Relaxed structures: Hf3P2S3

Biaxial strain was applied to Hf3P2S3 in the (0001) plane. Positive strain is tensile. Indices refer to the conventional cell of the ordered crystal (P-62m). The atoms and the rest of the lattice relaxed, so that the only stress is the imposed one.

Hf3P2S3 (P-62m), -1.5% biaxial strain in the (0001) plane, relaxed in PBE (Quantum ESPRESSO):
{"group": "P-62m", "cell": {"a": 6.999, "c": 3.595}, "sites": [["Hf", "3g", 0, 0.5976, 0.5], ["P", "2c", "1/3", "2/3", 0], ["S", "3g", 0, 0.2457, 0.5]]}

Hf3P2S3 (P-62m), -3% biaxial strain in the (0001) plane, relaxed in PBE (Quantum ESPRESSO):
{"group": "P-62m", "cell": {"a": 6.893, "c": 3.625}, "sites": [["Hf", "3g", 0, 0.596, 0.5], ["P", "2c", "1/3", "2/3", 0], ["S", "3g", 0, 0.242, 0.5]]}

Hf3P2S3 (P-62m), -4.5% biaxial strain in the (0001) plane, relaxed in PBE (Quantum ESPRESSO):
{"group": "P-62m", "cell": {"a": 6.786, "c": 3.651}, "sites": [["Hf", "3g", 0, 0.5942, 0.5], ["P", "2c", "1/3", "2/3", 0], ["S", "3g", 0, 0.2387, 0.5]]}

Hf3P2S3 (P-62m), -4.5% biaxial strain in the (0001) plane, other dimensions held, relaxed in PBE (Quantum ESPRESSO):
{"group": "P-62m", "cell": {"a": 6.786, "c": 3.568}, "sites": [["Hf", "3g", 0, 0.5947, 0.5], ["P", "2c", "1/3", "2/3", 0], ["S", "3g", 0, 0.2386, 0.5]]}
